Relaxed point defects in ZnBeSe2 (Pmn21)

Each is one defect in a periodic cell, named by the atoms that it adds and removes. Nearby atoms may have rearranged, and its site needn't be the most stable one. Unless it was free, the lattice is the bulk crystal's, which may come from another functional.

Zn in place of one Se atom (Be24Se47Zn25, charge +2), relaxed in r2SCAN:
96
Lattice="-7.6068 0 6.2836 7.6068 0 6.2836 0 19.9491 0" pbc="T T T"
Zn -0.001 7.319 0.005
Se -1.958 4.174 2.216
Se 1.947 4.173 2.218
Se -0.003 13.846 2.231
Se -1.903 10.367 2.252
Se 1.9 10.367 2.252
Se -1.886 16.903 2.424
Se 1.884 16.904 2.426
Zn -0.001 0.718 2.478
Se -0.002 7.276 2.463
Be -1.916 6.26 3.136
Be 1.911 6.259 3.137
Be -0.002 9.433 3.108
Zn -1.908 12.637 3.147
Zn 1.904 12.637 3.146
Be -0.001 15.85 3.148
Zn -3.833 2.994 3.198
Zn 3.824 2.994 3.196
Zn -2.137 19.102 3.23
Zn 2.125 19.107 3.226
Zn -0.006 3.385 3.262
Se -5.707 6.091 5.377
Se -1.903 6.092 5.381
Se 1.898 6.093 5.383
Se 5.704 6.092 5.375
Se -3.807 9.583 5.393
Se -0.002 9.585 5.394
Se 3.802 9.583 5.393
Se -3.798 15.786 5.364
Se -0.001 15.781 5.378
Se 3.792 15.786 5.364
Se -3.801 2.991 5.611
Se -0.004 2.976 5.602
Se 3.797 2.991 5.609
Se -5.705 12.672 5.598
Se -1.903 12.669 5.6
Se 1.9 12.669 5.599
Se 5.702 12.671 5.6
Se -5.676 19.296 5.62
Se -1.88 19.301 5.569
Se 1.876 19.299 5.567
Se 5.673 19.296 5.621
Be -5.707 10.525 6.247
Be -1.904 10.524 6.248
Be 1.9 10.524 6.248
Be 5.703 10.524 6.247
Zn -3.773 0.671 6.29
Zn -0.002 0.652 6.324
Zn 3.767 0.672 6.289
Be -5.686 4.072 6.255
Be -1.919 4.07 6.274
Be 1.913 4.069 6.271
Be 5.682 4.073 6.253
Zn -3.807 7.32 6.288
Zn -0.002 7.325 6.295
Zn 3.804 7.321 6.287
Be -3.802 13.717 6.26
Be -0.001 13.714 6.266
Be 3.799 13.718 6.261
Zn -5.712 16.917 6.278
Zn -1.898 16.932 6.318
Zn 1.895 16.931 6.319
Zn 5.708 16.917 6.277
Se -1.895 4.152 8.523
Se 1.891 4.155 8.519
Se -1.903 10.371 8.537
Se 1.898 10.369 8.537
Se -3.801 13.856 8.51
Se -0.002 13.869 8.512
Se 3.799 13.857 8.511
Se -0.001 0.649 8.729
Se -3.841 0.663 8.708
Se 3.837 0.663 8.707
Se -3.797 7.279 8.745
Se -0.001 7.278 8.746
Se 3.792 7.279 8.744
Se -1.911 16.98 8.745
Se 1.907 16.98 8.746
Be -1.898 6.227 9.408
Be 1.894 6.227 9.41
Be -3.804 9.434 9.389
Be -0.003 9.432 9.391
Be 3.801 9.434 9.389
Zn -1.896 12.644 9.427
Zn 1.894 12.643 9.427
Be -3.784 15.87 9.407
Be -0.002 15.898 9.396
Be 3.781 15.871 9.407
Zn 0 2.985 9.456
Zn -1.908 19.299 9.464
Zn 1.905 19.298 9.463
Se -0.001 15.776 11.637
Se -0.002 9.582 11.679
Se -0.002 3.003 11.923
Zn -0.002 0.65 12.267
Be -0.001 13.715 12.543

Zn in place of one Se atom (Be24Se47Zn25, charge -2), loosely relaxed in r2SCAN:
96
Lattice="-7.6068 0 6.2836 7.6068 0 6.2836 0 19.9491 0" pbc="T T T"
Zn -0.019 7.285 0.016
Se -1.963 4.305 2.234
Se -1.922 10.377 2.247
Se 1.898 10.373 2.249
Se -0.012 13.805 2.21
Zn -0.146 1.017 2.303
Se 1.86 4.22 2.262
Se 1.903 16.847 2.404
Se -0.014 7.309 2.475
Se -1.919 16.892 2.45
Zn 1.185 19.13 3.01
Be 1.904 6.216 3.128
Be -1.954 6.273 3.129
Be -0.011 9.429 3.096
Zn -1.924 12.656 3.129
Zn 1.909 12.658 3.123
Be -0.018 15.856 3.075
Zn -3.714 2.894 3.178
Zn 3.685 2.894 3.184
Zn -0.119 3.043 3.275
Zn -1.3 19.156 3.409
Se -3.773 15.751 5.346
Se -0.001 15.8 5.343
Se -5.721 6.098 5.393
Se -1.925 6.101 5.393
Se 1.897 6.095 5.393
Se 5.691 6.1 5.382
Se -3.814 9.59 5.398
Se -0.005 9.58 5.392
Se 3.792 9.588 5.396
Se 3.81 15.798 5.367
Se -5.541 19.193 5.374
Se 5.806 19.305 5.49
Se 1.958 19.351 5.519
Se -3.818 2.978 5.629
Se 3.804 2.979 5.632
Se -5.711 12.67 5.586
Se -1.893 12.665 5.591
Se 1.896 12.679 5.585
Se 5.7 12.673 5.584
Se -0.004 3.061 5.726
Se -1.9 19.325 5.75
Be -5.715 10.535 6.237
Be -1.903 10.53 6.237
Be 1.89 10.542 6.235
Be 5.694 10.536 6.236
Be -3.795 13.738 6.246
Be 0.002 13.776 6.244
Be 3.797 13.764 6.244
Zn 3.913 0.594 6.331
Zn 0.069 0.656 6.337
Be -5.755 4.027 6.295
Be -1.925 4.034 6.331
Be 1.911 4.036 6.33
Be 5.727 4.03 6.281
Zn -3.826 7.288 6.297
Zn -0.013 7.279 6.29
Zn 3.792 7.288 6.297
Zn -5.669 16.967 6.266
Zn -1.902 16.988 6.329
Zn 1.9 17.06 6.251
Zn 5.703 17.051 6.302
Zn -7.334 0.424 6.431
Zn -3.864 0.638 6.403
Se -1.902 10.37 8.532
Se 1.87 10.381 8.53
Se -3.788 13.841 8.503
Se 3.779 13.836 8.498
Se -0.007 13.892 8.499
Se -1.975 4.131 8.568
Se 1.948 4.139 8.568
Se 4.182 0.583 8.734
Se 0.043 0.653 8.748
Se 1.911 16.961 8.681
Se -4.118 0.558 8.776
Se -3.807 7.304 8.753
Se -0.015 7.252 8.752
Se 3.757 7.334 8.756
Se -1.913 16.965 8.754
Zn 2.107 19.375 9.278
Be -1.933 6.178 9.418
Be 1.901 6.182 9.426
Be -3.805 9.426 9.386
Be -0.014 9.394 9.381
Be 3.77 9.447 9.387
Zn -1.886 12.658 9.407
Zn 1.871 12.663 9.409
Be -3.791 15.9 9.407
Be 3.797 15.897 9.376
Be 0.002 15.958 9.401
Zn -2.024 19.39 9.385
Zn -0.004 3.001 9.48
Se -0.004 15.792 11.647
Se -0.011 9.579 11.675
Se -0.002 2.992 11.872
Be -0.006 13.755 12.521

Zn in place of one Se atom (Be24Se47Zn25, charge -4), loosely relaxed in r2SCAN:
96
Lattice="-7.6068 0 6.2836 7.6068 0 6.2836 0 19.9491 0" pbc="T T T"
Zn 0.009 0.618 0.173
Zn -0.205 14.243 1.776
Se -1.847 4.238 2.229
Se 1.877 4.151 2.24
Se -1.955 10.293 2.183
Se 1.857 10.435 2.217
Se 0.001 7.296 2.442
Se -1.576 16.501 2.42
Se -0.134 0.57 2.535
Se 2.041 17.114 2.477
Be 0.005 9.476 3.009
Zn -0.01 2.851 3.146
Be -1.894 6.25 3.104
Be 1.875 6.202 3.096
Be -3.693 15.835 3.108
Zn 1.906 19.454 3.137
Zn 3.808 2.997 3.167
Zn -1.333 12.6 3.151
Be 0.437 15.809 3.318
Zn -2.913 18.455 3.396
Zn 1.143 13.516 3.488
Se -0.041 9.611 5.348
Se -5.743 6.099 5.371
Se -1.919 6.106 5.371
Se 1.875 6.102 5.36
Se 5.678 6.109 5.365
Se -3.839 9.59 5.355
Se 3.741 9.591 5.351
Se -3.773 15.779 5.382
Se 3.86 15.781 5.383
Se 5.639 12.649 5.48
Se -5.728 12.67 5.52
Se 0.019 15.825 5.507
Se -1.829 19.348 5.533
Se -3.815 3.019 5.601
Se -0.006 2.986 5.613
Se 3.793 3.017 5.598
Se -5.708 19.329 5.622
Se 1.96 19.327 5.576
Se 5.721 19.283 5.629
Se -1.964 12.683 5.69
Se 1.875 12.712 5.705
Be -1.949 10.571 6.241
Be 1.851 10.566 6.22
Be 5.656 10.555 6.21
Zn -3.746 0.603 6.292
Be -5.719 4.04 6.272
Be -1.911 4.045 6.267
Be 1.874 4.057 6.263
Be 5.697 4.061 6.271
Zn -3.834 7.339 6.26
Zn 3.768 7.346 6.265
Zn -0.021 7.357 6.251
Zn 7.575 7.352 6.269
Be -5.74 10.571 6.261
Be -3.862 13.743 6.328
Be 3.82 13.732 6.334
Zn -5.699 16.946 6.314
Zn 5.813 16.904 6.326
Zn 1.974 16.983 6.312
Zn -1.911 17.057 6.321
Zn 0.049 0.609 6.392
Zn 3.829 0.645 6.399
Be -0.051 13.733 6.378
Se -1.876 4.161 8.525
Se 1.817 4.227 8.508
Se -1.967 10.333 8.504
Se 1.857 10.343 8.501
Se 3.943 13.738 8.56
Se -0.089 13.791 8.577
Se -4.024 13.871 8.551
Se -3.707 0.704 8.721
Se 3.905 0.945 8.727
Se -3.835 7.264 8.721
Se -0.044 7.312 8.724
Se 3.761 7.263 8.729
Se 1.904 16.811 8.686
Se -1.9 16.983 8.735
Se 0.179 0.534 8.797
Be 3.777 9.428 9.337
Be -3.916 9.452 9.315
Zn -2.125 12.66 9.336
Be -0.017 15.887 9.292
Zn 3.781 3.164 9.42
Be -1.922 6.216 9.387
Be 1.841 6.238 9.394
Be -0.053 9.458 9.361
Zn 1.957 12.678 9.363
Be -3.773 15.905 9.392
Zn 0.009 2.853 9.452
Zn 2.326 19.137 9.501
Zn -1.823 19.308 9.498
Se 0.049 15.827 11.483
Se -0.037 9.602 11.643
Se -0.016 2.979 11.896
Be -0.047 13.749 12.294

Zn in place of one Se atom (Be24Se47Zn25, charge -1, atomic moments summing to 0.5 μB), relaxed in r2SCAN:
96
Lattice="-7.6068 0 6.2836 7.6068 0 6.2836 0 19.9491 0" pbc="T T T"
Se 1.925 4.246 2.222
Se -1.929 4.253 2.22
Se -1.912 10.371 2.248
Se -0.001 13.793 2.222
Zn -0.042 0.923 2.305
Se 1.907 10.367 2.252
Se -1.907 16.849 2.441
Se 1.902 16.862 2.45
Se -0.002 7.293 2.458
Zn -0.003 3.073 3.141
Be -1.928 6.248 3.12
Be 1.923 6.245 3.119
Be -0.004 9.422 3.092
Zn -1.92 12.648 3.142
Zn 1.918 12.645 3.139
Be 0 15.825 3.096
Zn -3.728 2.893 3.159
Zn 3.73 2.894 3.16
Zn -1.288 19.053 3.308
Zn 1.29 19.092 3.294
Se -5.699 6.106 5.368
Se -1.909 6.091 5.378
Se 1.904 6.09 5.376
Se 5.695 6.108 5.369
Se -3.806 9.593 5.392
Se 0 9.583 5.386
Se 3.798 9.593 5.393
Se -3.809 15.792 5.381
Se 0.003 15.797 5.366
Se 3.796 15.79 5.38
Se -5.72 19.301 5.515
Se 5.715 19.299 5.515
Se -3.812 2.975 5.605
Se 0 3.021 5.623
Se 3.81 2.975 5.606
Se -5.705 12.673 5.591
Se -1.901 12.677 5.602
Se 1.897 12.676 5.597
Se 5.701 12.672 5.595
Se -1.929 19.322 5.659
Se 1.923 19.33 5.653
Be -5.707 10.534 6.242
Be -1.899 10.534 6.238
Be 1.894 10.536 6.243
Be 5.703 10.532 6.238
Zn -0.003 0.661 6.349
Be -1.909 4.027 6.277
Be 1.907 4.028 6.28
Be -5.706 4.057 6.264
Be 5.704 4.059 6.263
Zn -3.801 7.301 6.281
Zn -0.002 7.289 6.274
Zn 3.796 7.301 6.281
Zn 7.605 7.292 6.282
Be 3.798 13.75 6.261
Be -3.804 13.751 6.261
Be -0.001 13.762 6.26
Zn -5.71 17.008 6.306
Zn -1.902 16.991 6.326
Zn 1.899 17.002 6.325
Zn 5.705 17.003 6.298
Zn -3.877 0.637 6.38
Zn 3.873 0.638 6.381
Se -1.948 4.129 8.522
Se 1.947 4.127 8.525
Se -1.892 10.373 8.532
Se 1.887 10.372 8.537
Se -3.787 13.843 8.517
Se 3.784 13.841 8.516
Se -0.004 13.898 8.512
Se -0.003 7.246 8.735
Se -3.785 7.305 8.738
Se 3.781 7.307 8.738
Se -4.144 0.56 8.773
Se 0.001 0.642 8.758
Se 4.147 0.558 8.773
Se -1.917 16.974 8.75
Se 1.914 16.976 8.753
Zn -0.002 2.996 9.412
Be -1.916 6.181 9.401
Be 1.912 6.182 9.4
Be -3.792 9.43 9.384
Be -0.004 9.394 9.377
Be 3.789 9.431 9.383
Zn -1.88 12.656 9.418
Zn 1.875 12.658 9.416
Be -3.794 15.891 9.415
Be 3.788 15.887 9.415
Be -0.002 15.953 9.42
Zn -2.062 19.371 9.395
Zn 2.062 19.373 9.398
Se 0 9.58 11.67
Se 0.002 15.788 11.663
Se -0.001 3.068 11.82
Zn -0.001 0.703 12.527
Be -0.001 13.739 12.534

Zn in place of one Se atom (Be24Se47Zn25, charge -3, atomic moments summing to 0.5 μB), loosely relaxed in r2SCAN:
96
Lattice="-7.6068 0 6.2836 7.6068 0 6.2836 0 19.9491 0" pbc="T T T"
Zn -0.001 7.28 0.025
Zn 0.052 0.287 0.081
Zn -0.217 0.991 2.198
Se -1.912 10.377 2.247
Se 1.907 10.373 2.246
Se -0.002 13.814 2.211
Se -1.899 4.289 2.257
Se 1.896 4.256 2.263
Se -1.925 16.865 2.432
Se 1.905 16.902 2.439
Se 0.001 7.32 2.484
Be 1.923 6.234 3.132
Be -1.93 6.253 3.13
Be -0.002 9.433 3.097
Zn -1.917 12.662 3.119
Zn 1.91 12.659 3.118
Be 0 15.882 3.072
Zn -3.68 2.891 3.171
Zn 3.701 2.899 3.193
Zn 1.222 19.299 3.165
Zn 0.002 2.939 3.286
Zn -1.258 19.137 3.335
Se 0.004 15.799 5.344
Se -5.703 6.107 5.396
Se -1.911 6.1 5.398
Se 1.912 6.096 5.4
Se 5.705 6.105 5.393
Se -3.805 9.593 5.4
Se -0.001 9.574 5.395
Se 3.799 9.591 5.4
Se -3.795 15.754 5.352
Se 3.777 15.764 5.357
Se -5.615 19.205 5.355
Se 5.659 19.21 5.371
Se -3.807 2.986 5.631
Se 3.822 2.975 5.647
Se -5.711 12.667 5.583
Se -1.894 12.667 5.582
Se 1.888 12.668 5.58
Se 5.701 12.67 5.579
Se 1.952 19.351 5.622
Se 0.01 3.053 5.74
Se -1.936 19.33 5.712
Be -5.71 10.539 6.234
Be -1.895 10.537 6.236
Be 1.891 10.539 6.236
Be 5.703 10.541 6.234
Be -3.798 13.745 6.241
Be -0.001 13.781 6.242
Be 3.788 13.751 6.24
Be -5.744 4.026 6.299
Be -1.911 4.024 6.34
Be 1.927 4.023 6.345
Be 5.753 4.027 6.303
Zn -3.806 7.287 6.303
Zn 0.001 7.267 6.299
Zn 3.808 7.285 6.303
Zn -5.68 17 6.301
Zn -1.909 17.002 6.305
Zn 5.673 17.006 6.287
Zn 1.9 17.053 6.29
Zn -3.917 0.623 6.389
Zn 0.029 0.642 6.37
Zn 3.926 0.59 6.388
Se -1.892 10.368 8.53
Se 1.883 10.375 8.53
Se -3.793 13.837 8.497
Se 3.778 13.827 8.495
Se -0.005 13.885 8.499
Se 1.968 4.15 8.578
Se -1.961 4.151 8.574
Se -1.919 16.947 8.723
Se 1.906 16.951 8.711
Se -4.186 0.599 8.76
Se 4.227 0.586 8.76
Se -0.005 0.669 8.771
Se -3.786 7.322 8.76
Se -0.002 7.258 8.759
Se 3.778 7.332 8.76
Zn 2.103 19.444 9.227
Zn -2.098 19.427 9.261
Be -1.919 6.182 9.428
Be 1.918 6.182 9.429
Be -3.793 9.434 9.388
Be -0.003 9.394 9.381
Be 3.784 9.441 9.388
Zn -1.888 12.662 9.399
Zn 1.873 12.663 9.406
Be -3.812 15.91 9.388
Be 3.787 15.897 9.382
Be -0.003 15.962 9.4
Zn 0.003 3.007 9.49
Se -0.001 15.784 11.649
Se -0.004 9.577 11.676
Se 0.009 3.007 11.879
Be -0.004 13.758 12.522

Be in place of one Se atom (Be25Se47Zn24, charge +2), loosely relaxed in r2SCAN:
96
Lattice="-7.6068 0 6.2836 7.6068 0 6.2836 0 19.9491 0" pbc="T T T"
Zn -0.187 0.632 0.608
Be -1.832 1.687 2.122
Se -1.935 3.949 2.185
Se 1.929 4.14 2.214
Se 0.023 13.859 2.232
Se -1.893 10.365 2.257
Se 1.91 10.364 2.253
Se 1.933 16.886 2.428
Se -1.816 17.019 2.429
Se -0.004 7.247 2.454
Zn -1.573 19.39 2.924
Be 1.906 6.217 3.139
Be 0.008 9.432 3.108
Zn -1.884 12.654 3.144
Be -3.754 15.946 3.139
Be 0.021 15.88 3.138
Zn 0.096 3.06 3.201
Be -1.898 6.367 3.221
Zn 1.929 12.653 3.15
Zn 2.268 19.061 3.235
Se -5.714 6.053 5.372
Se -1.898 6.069 5.397
Se 1.894 6.07 5.378
Se 5.709 6.051 5.373
Se -3.793 9.561 5.396
Se 0.012 9.576 5.395
Se 3.819 9.564 5.396
Se -3.77 15.819 5.369
Se 0.029 15.79 5.376
Se 3.821 15.793 5.364
Se -1.872 19.322 5.38
Se 1.859 19.301 5.541
Se -0.005 2.938 5.569
Se -3.82 2.963 5.628
Se 3.785 2.968 5.563
Se -5.679 12.678 5.603
Se -1.884 12.67 5.599
Se 1.923 12.673 5.608
Se 5.725 12.671 5.604
Se 5.722 19.312 5.615
Se -5.855 19.389 5.788
Zn -3.779 0.584 6.219
Zn 3.769 0.627 6.218
Be 1.9 4.037 6.24
Be 5.715 3.996 6.163
Be -5.69 10.528 6.245
Be 1.92 10.526 6.246
Be 5.717 10.526 6.249
Zn -0.053 0.614 6.29
Be -5.743 4.023 6.258
Be -1.909 4.023 6.254
Zn -3.825 7.295 6.292
Zn 0.011 7.319 6.299
Zn 3.811 7.293 6.266
Be -1.892 10.524 6.25
Be -3.776 13.74 6.259
Be 0.018 13.726 6.266
Be 3.827 13.734 6.265
Zn 5.729 16.935 6.286
Zn -5.681 16.978 6.273
Zn -1.86 16.999 6.272
Zn 1.924 16.955 6.315
Se -1.878 4.134 8.507
Se 1.829 4.166 8.499
Se -1.892 10.369 8.54
Se 1.919 10.371 8.536
Se -3.769 13.855 8.511
Se 0.036 13.866 8.515
Se 3.842 13.909 8.517
Se -3.77 0.641 8.66
Se 0.055 0.639 8.69
Se 3.839 0.686 8.694
Se 3.809 7.241 8.739
Se -3.803 7.258 8.747
Se -0.003 7.282 8.749
Se -1.867 17.005 8.72
Se 1.946 17.001 8.761
Zn -3.773 2.965 9.427
Be -1.896 6.205 9.399
Be 1.88 6.22 9.412
Be -3.796 9.425 9.388
Be 0.009 9.438 9.392
Be 3.814 9.428 9.391
Zn -1.867 12.652 9.432
Zn 1.948 12.662 9.429
Be -3.741 15.876 9.4
Be 0.026 15.901 9.396
Zn -0.02 2.926 9.5
Zn 3.617 3.026 9.536
Zn -1.838 19.316 9.481
Zn 1.736 19.209 9.673
Se 0.031 15.791 11.636
Se 0.01 9.573 11.684
Se -0.009 2.877 11.946
Zn -0.002 7.298 12.547
Be 0.023 13.733 12.543

Be in place of one Se atom (Be25Se47Zn24, charge +4), loosely relaxed in r2SCAN:
96
Lattice="-7.6068 0 6.2836 7.6068 0 6.2836 0 19.9491 0" pbc="T T T"
Zn 0.029 7.364 0.032
Se -1.917 4.059 2.2
Se 0.023 13.816 2.23
Se 1.987 4.195 2.28
Se -1.874 10.347 2.27
Se 1.925 10.35 2.268
Se 1.917 16.846 2.399
Se -1.863 16.859 2.403
Se 0.025 7.258 2.496
Be -3.788 9.476 3.134
Be 0.029 9.456 3.137
Be -3.776 15.809 3.121
Be 0.032 15.804 3.143
Be 1.965 6.287 3.187
Zn -1.88 12.615 3.163
Zn 1.931 12.617 3.161
Be -1.906 6.514 3.273
Zn -2.174 18.983 3.273
Zn 2.261 18.968 3.257
Zn -3.941 3.117 3.428
Zn 0.074 3.473 3.366
Se 3.823 15.751 5.343
Se -5.684 6.096 5.427
Se -1.876 6.106 5.433
Se 1.936 6.091 5.425
Se 5.729 6.127 5.402
Se -3.778 9.586 5.414
Se 0.028 9.583 5.415
Se 3.829 9.59 5.416
Se -3.758 15.748 5.351
Se 0.017 15.74 5.36
Se 3.821 2.943 5.638
Se -1.876 12.648 5.606
Se -5.677 12.654 5.609
Se 1.928 12.655 5.606
Se 5.734 12.655 5.606
Se 1.814 19.223 5.552
Se 5.74 19.246 5.609
Se -5.628 19.261 5.558
Se -1.876 19.268 5.573
Se -3.759 2.99 5.743
Se 0.026 2.991 5.652
Zn 3.744 0.439 6.156
Be 5.811 4.132 6.164
Zn -3.758 0.622 6.297
Zn -0.014 0.65 6.263
Be -5.655 4.105 6.318
Be -1.862 4.099 6.331
Be 1.892 4.112 6.336
Zn -3.799 7.361 6.336
Zn 0.038 7.36 6.341
Zn 3.825 7.364 6.323
Be -5.678 10.524 6.271
Be -1.876 10.52 6.272
Be 1.929 10.526 6.271
Be 5.731 10.525 6.272
Be -7.577 13.679 6.267
Be -3.773 13.679 6.269
Be 0.023 13.675 6.266
Be 3.83 13.682 6.264
Zn 1.916 16.828 6.306
Zn 5.738 16.834 6.264
Zn -5.674 16.85 6.256
Zn -1.868 16.859 6.324
Be 4.681 2.399 7.557
Se -3.768 13.81 8.511
Se 0.029 13.841 8.507
Se 3.824 13.815 8.51
Se -1.859 4.184 8.57
Se 1.9 4.197 8.567
Se -1.871 10.358 8.552
Se 1.918 10.362 8.553
Se -3.833 0.621 8.719
Se 0.015 0.65 8.693
Se 3.925 0.727 8.683
Se -1.877 16.934 8.738
Se 1.952 16.918 8.717
Se -3.768 7.299 8.782
Se 0.024 7.285 8.784
Se 3.809 7.297 8.779
Zn -3.729 2.941 9.36
Be -1.876 6.278 9.443
Be -3.773 9.461 9.417
Be 0.022 9.451 9.418
Zn -1.859 12.623 9.442
Zn 1.914 12.627 9.447
Be -3.76 15.811 9.388
Be 0.023 15.848 9.394
Zn -1.88 19.238 9.43
Zn 1.801 19.182 9.419
Zn 0.016 2.977 9.461
Be 1.909 6.282 9.476
Se 0.032 15.741 11.626
Se 0.026 9.592 11.702
Se 0.066 2.997 11.927
Zn 0.055 0.631 12.057

Be in place of one Se atom (Be25Se47Zn24, charge -2), loosely relaxed in r2SCAN:
96
Lattice="-7.6068 0 6.2836 7.6068 0 6.2836 0 19.9491 0" pbc="T T T"
Zn 0.106 0.528 0.362
Se -1.85 4.255 2.236
Se -1.9 10.373 2.249
Se 1.917 10.366 2.249
Se 0.006 13.827 2.221
Be -0.905 0.789 2.306
Se 1.852 4.135 2.263
Se 0.021 7.301 2.464
Se -1.938 16.85 2.453
Se 1.858 17.011 2.453
Zn 0.973 19.683 2.764
Zn -0.047 2.597 3.133
Zn -3.667 2.959 3.149
Be -1.892 6.232 3.118
Be 1.903 6.156 3.122
Be 0.012 9.422 3.098
Zn -1.907 12.66 3.133
Zn 1.913 12.653 3.127
Be 0.012 15.89 3.079
Be 3.748 15.963 3.129
Zn 3.752 2.918 3.156
Zn -1.279 18.975 3.538
Se -5.684 6.086 5.391
Se -1.887 6.087 5.385
Se 1.927 6.081 5.388
Se 5.725 6.084 5.375
Se -3.798 9.586 5.394
Se 0.005 9.583 5.395
Se 3.808 9.583 5.392
Se -3.826 15.784 5.37
Se 0.007 15.804 5.361
Se 3.78 15.81 5.381
Se 1.901 19.381 5.433
Se -5.662 19.317 5.463
Se 5.77 19.316 5.475
Se -3.781 2.992 5.598
Se 0.035 3.017 5.649
Se 3.836 2.978 5.61
Se -5.713 12.671 5.593
Se -1.901 12.681 5.6
Se 1.895 12.675 5.592
Se 5.698 12.686 5.586
Se -1.919 19.289 5.817
Be -5.703 10.532 6.238
Be -1.897 10.538 6.24
Be 1.902 10.535 6.239
Be 5.705 10.543 6.235
Zn 3.84 0.581 6.274
Be -5.715 4.013 6.3
Be -1.861 4.009 6.291
Be 1.928 4.009 6.298
Be 5.751 4.021 6.297
Zn -7.59 7.281 6.289
Zn -3.78 7.285 6.29
Zn 0.021 7.277 6.278
Zn 3.829 7.282 6.286
Be -3.815 13.758 6.258
Be 0.002 13.778 6.257
Be 3.788 13.771 6.251
Zn -5.701 17.043 6.327
Zn 1.89 17.12 6.251
Zn 5.682 17.06 6.292
Zn -3.86 0.671 6.372
Zn 0.069 0.667 6.354
Zn -1.915 16.935 6.352
Se -1.904 4.116 8.542
Se -1.894 10.372 8.536
Se 1.892 10.372 8.535
Se 3.78 13.831 8.51
Se -3.813 13.883 8.513
Se -0.006 13.9 8.515
Se 1.963 4.129 8.55
Se -4.117 0.604 8.749
Se 4.326 0.647 8.682
Se -3.792 7.262 8.748
Se 0.012 7.253 8.742
Se 3.8 7.3 8.748
Se 1.922 16.995 8.703
Se 0.093 0.629 8.756
Se -1.923 16.968 8.769
Be -1.895 6.162 9.406
Be 1.927 6.173 9.418
Be -3.792 9.399 9.382
Be 0.002 9.394 9.382
Be 3.798 9.423 9.382
Zn -1.908 12.676 9.405
Zn 1.872 12.66 9.416
Be 3.778 15.884 9.397
Be -0.003 15.971 9.426
Zn -2.025 19.388 9.369
Zn 2.168 19.374 9.365
Zn 0.036 2.959 9.493
Se 0.001 9.58 11.676
Se -0.001 15.812 11.666
Se 0.029 2.958 11.894
Be -0.004 13.767 12.532

Be in place of one Se atom (Be25Se47Zn24, charge -4), loosely relaxed in r2SCAN:
96
Lattice="-7.6068 0 6.2836 7.6068 0 6.2836 0 19.9491 0" pbc="T T T"
Zn 0.038 0.492 0.393
Be -0.967 0.946 2.241
Se 1.883 4.193 2.245
Se -1.845 4.288 2.236
Se -1.897 10.371 2.237
Se 1.916 10.363 2.244
Se 0.002 13.811 2.233
Se 0.021 7.319 2.453
Se -1.915 16.842 2.47
Se 1.892 16.954 2.498
Zn 0.992 0.288 2.811
Zn -3.654 2.938 3.143
Be -1.901 6.25 3.096
Be 1.915 6.18 3.105
Be 0.01 9.421 3.091
Zn -1.914 12.661 3.132
Zn 1.915 12.657 3.123
Be 0.039 15.892 3.105
Be 3.748 15.932 3.134
Zn 0.041 2.619 3.156
Zn 3.756 2.895 3.15
Zn -1.157 19.062 3.371
Se -5.676 6.099 5.375
Se -1.892 6.089 5.37
Se 1.928 6.079 5.373
Se 5.719 6.088 5.369
Se -3.797 9.589 5.384
Se 0.007 9.572 5.393
Se 3.806 9.581 5.385
Se -3.828 15.77 5.388
Se 0 15.786 5.386
Se 3.776 15.777 5.397
Se -5.736 19.278 5.46
Se 5.705 19.256 5.461
Se 1.887 19.355 5.453
Se -3.779 2.973 5.604
Se 3.839 2.961 5.615
Se -5.712 12.662 5.588
Se -1.899 12.675 5.599
Se 1.895 12.663 5.589
Se 5.7 12.674 5.596
Se 0.03 3.019 5.67
Se -1.93 19.274 5.705
Be -5.699 10.536 6.233
Be -1.895 10.542 6.227
Be 1.902 10.538 6.232
Be 5.706 10.542 6.225
Be -5.705 4.008 6.283
Be -1.872 3.993 6.297
Be 1.936 3.985 6.303
Be 5.758 3.995 6.299
Zn -7.592 7.265 6.275
Zn -3.776 7.282 6.281
Zn 0.018 7.251 6.268
Zn 3.824 7.272 6.277
Be -3.813 13.76 6.264
Be 0.004 13.78 6.266
Be 3.785 13.768 6.266
Zn 5.681 17.046 6.31
Zn 1.89 17.122 6.311
Zn 3.807 0.52 6.372
Zn -3.892 0.58 6.366
Zn 0.04 0.618 6.374
Zn -1.921 16.979 6.355
Zn -5.706 17.056 6.388
Se 1.97 4.149 8.546
Se -1.915 4.156 8.54
Se -1.887 10.359 8.519
Se 1.891 10.368 8.527
Se -3.798 13.842 8.517
Se 3.78 13.829 8.525
Se -0.011 13.868 8.523
Se -4.095 0.609 8.743
Se 4.236 0.641 8.738
Se -3.786 7.293 8.745
Se 0.016 7.264 8.736
Se 3.794 7.327 8.74
Se 1.898 16.971 8.749
Se -0.046 0.636 8.763
Se -1.921 16.92 8.768
Zn 2.084 19.512 9.306
Be -1.897 6.173 9.401
Be 1.932 6.172 9.401
Be -3.787 9.411 9.371
Be 0.004 9.39 9.373
Be 3.798 9.436 9.371
Zn -1.9 12.66 9.413
Zn 1.872 12.66 9.412
Be 3.77 15.915 9.419
Be 0.005 15.958 9.435
Zn -2.083 19.389 9.354
Zn 0.024 2.95 9.468
Se 0.007 9.577 11.671
Se 0.003 15.786 11.682
Se 0.041 2.998 11.865
Be -0.002 13.769 12.544
